Relaxed crystal structures

HfZrGe (I4/mmm), relaxed in r2SCAN:
{"group": "I4/mmm", "cell": {"a": 3.932, "c": 15.315}, "sites": [["Hf", "4c", 0, 0.5, 0], ["Zr", "4e", 0, 0, 0.3207], ["Ge", "4e", 0, 0, 0.137]]}

ScZr2TcGe2 (Immm), relaxed in r2SCAN:
{"group": "Immm", "cell": {"a": 3.634, "b": 3.997, "c": 15.012}, "sites": [["Sc", "2d", 0.5, 0, 0.5], ["Tc", "2b", 0, 0.5, 0.5], ["Zr", "4i", 0, 0, 0.3186], ["Ge", "4i", 0, 0, 0.1312]]}

Zr2TiMoGe2 (Immm), relaxed in r2SCAN:
{"group": "Immm", "cell": {"a": 3.822, "b": 3.773, "c": 14.768}, "sites": [["Ti", "2d", 0.5, 0, 0.5], ["Mo", "2b", 0, 0.5, 0.5], ["Zr", "4i", 0, 0, 0.323], ["Ge", "4i", 0, 0, 0.1314]]}

ZrMoGe (P4/nmm), relaxed in r2SCAN:
{"group": "P4/nmm", "origin": 2, "cell": {"a": 3.797, "c": 7.347}, "sites": [["Mo", "2a", 0.75, 0.25, 0], ["Zr", "2c", 0.25, 0.25, 0.6441], ["Ge", "2c", 0.25, 0.25, 0.2627]]}

Zr3Ge (Cmcm), relaxed in PBEsol:
{"group": "Cmcm", "cell": {"a": 3.639, "b": 10.536, "c": 8.571}, "sites": [["Zr", "4c", 0, 0.437, 0.25], ["Zr", "8f", 0, 0.1359, 0.0396], ["Ge", "4c", 0, 0.7311, 0.25]]}

ScZr2Ge (Cmcm), relaxed in PBEsol:
{"group": "Cmcm", "cell": {"a": 3.632, "b": 10.573, "c": 8.625}, "sites": [["Sc", "4c", 0, 0.4336, 0.25], ["Zr", "8f", 0, 0.1367, 0.0416], ["Ge", "4c", 0, 0.7313, 0.25]]}

Zr3Ge (Pm-3n), relaxed in PBEsol:
{"group": "Pm-3n", "cell": {"a": 5.41}, "sites": [["Zr", "6c", 0.25, 0, 0.5], ["Ge", "2a", 0, 0, 0]]}

YZrGe (I4/mmm), relaxed in r2SCAN:
{"group": "I4/mmm", "cell": {"a": 4.151, "c": 15.995}, "sites": [["Zr", "4c", 0, 0.5, 0], ["Y", "4e", 0, 0, 0.322], ["Ge", "4e", 0, 0, 0.1293]]}

LuZrGe (I4/mmm), relaxed in r2SCAN:
{"group": "I4/mmm", "cell": {"a": 4.098, "c": 15.596}, "sites": [["Zr", "4c", 0, 0.5, 0], ["Lu", "4e", 0, 0, 0.3232], ["Ge", "4e", 0, 0, 0.1357]]}

ScZrGe (P4/nmm), relaxed in PBEsol:
{"group": "P4/nmm", "origin": 2, "cell": {"a": 3.934, "c": 7.517}, "sites": [["Sc", "2a", 0.75, 0.25, 0], ["Zr", "2c", 0.25, 0.25, 0.6423], ["Ge", "2c", 0.25, 0.25, 0.2726]]}

LuZrGe (P4/nmm), relaxed in r2SCAN:
{"group": "P4/nmm", "origin": 2, "cell": {"a": 4.145, "c": 7.728}, "sites": [["Zr", "2a", 0.75, 0.25, 0], ["Lu", "2c", 0.25, 0.25, 0.6528], ["Ge", "2c", 0.25, 0.25, 0.2709]]}
